Relaxed structures: P4/mmm BaNb7O9(001) on Fm-3m SrS(100)

1 cell of BaNb7O9(001) on 1 of SrS(100), with [010] along [011]; the film is strained by +1.7% and +1.7% in the plane and −0.8% along its normal. The learned potential PET-MAD placed the film on the substrate, for up to three pairs of terminations. DFT then relaxed up to 6 Å on each side of the interface, with the rest of the substrate held and the rest of the film rigid, and the same atoms of each slab alone.

The interface (BaNb7O9S6Sr6), relaxed in r2SCAN+rVV10:
29
Lattice="4.2603 0 0 0 4.2603 0 0 0 40.96" pbc="T T F"
S 0.004 0.003 6.666
Sr 2.134 2.133 6.712
Sr 0.005 0.004 9.653
S 2.133 2.134 9.669
S 0 0 12.675
Sr 2.13 2.13 12.675
Sr 0 0 15.688
S 2.13 2.13 15.688
Sr 2.126 2.127 18.658
S 4.256 4.257 18.745
S 2.121 2.124 21.544
Sr 4.251 4.254 21.921
O 4.249 2.12 23.961
O 2.118 4.252 23.961
Nb 2.119 2.122 24.071
Nb 4.249 2.122 26.021
Nb 2.119 4.249 26.021
O 4.249 4.252 26.095
Nb 2.118 2.123 28.14
O 4.248 2.119 28.141
O 2.119 4.253 28.141
Nb 4.25 2.125 30.247
Nb 2.117 4.246 30.247
O 4.246 4.256 30.179
Nb 2.116 2.128 32.225
O 4.245 2.127 32.343
O 2.116 4.256 32.344
Ba 4.247 4.258 34.114
O 2.107 2.13 34.248

The strained slab of P4/mmm BaNb7O9(001) alone (BaNb7O9), relaxed in r2SCAN+rVV10:
17
Lattice="4.2603 0 0 0 4.2603 0 0 0 24" pbc="T T F"
O 4.248 2.114 6.89
O 2.119 4.244 6.89
Nb 2.119 2.115 6.997
Nb 4.249 2.114 8.901
Nb 2.118 4.243 8.901
O 4.249 4.244 9.018
Nb 2.118 2.116 11.056
O 4.248 2.113 11.051
O 2.118 4.246 11.051
O 4.246 4.249 13.087
Nb 4.25 2.118 13.155
Nb 2.118 4.239 13.154
Nb 2.117 2.121 15.133
O 4.245 2.12 15.25
O 2.117 4.249 15.252
Ba 4.247 4.251 17.022
O 2.108 2.123 17.156

The interface (BaNb7O9S6Sr6), relaxed in r2SCAN+rVV10:
29
Lattice="4.2603 0 0 0 4.2603 0 0 0 43.2" pbc="T T F"
S 0.004 0.003 7.543
Sr 2.134 2.133 7.589
Sr 0.005 0.004 10.531
S 2.133 2.134 10.546
S 0 0 13.553
Sr 2.13 2.13 13.553
Sr 0 0 16.566
S 2.13 2.13 16.566
S 0.003 0.001 19.595
Sr 2.133 2.131 19.553
S 2.136 2.132 22.512
Sr 0.006 0.002 22.668
O 0.01 0.002 25.263
Ba 2.134 2.132 25.511
Nb 0.007 0.003 27.349
O 2.137 0.003 27.274
O 0.005 2.133 27.274
Nb 2.136 0.002 29.355
Nb 0.007 2.137 29.355
O 2.136 2.132 29.387
Nb 0.011 0.006 31.426
O 0 2.137 31.46
O 2.138 4.259 31.46
O 2.137 2.134 33.489
Nb 2.129 0.005 33.639
Nb 0.01 2.119 33.639
Nb 0.012 0.012 35.531
O 2.131 0.005 35.655
O 0.004 2.133 35.657

The strained slab of P4/mmm BaNb7O9(001) alone (BaNb7O9), relaxed in r2SCAN+rVV10:
17
Lattice="4.2603 0 0 0 4.2603 0 0 0 24" pbc="T T F"
O 0.026 0.011 6.822
Ba 2.127 2.128 6.977
O 2.14 0.001 8.764
O 0.006 2.134 8.764
Nb 0.009 0.003 8.856
Nb 2.136 0.004 10.863
Nb 0.009 2.131 10.862
O 2.139 2.133 10.887
Nb 0.013 0.006 12.926
O 0.002 2.137 12.961
O 2.14 4.259 12.961
O 2.139 2.135 14.989
Nb 2.131 0.005 15.14
Nb 0.012 2.119 15.139
Nb 0.014 0.012 17.032
O 2.133 0.005 17.156
O 0.006 2.133 17.158
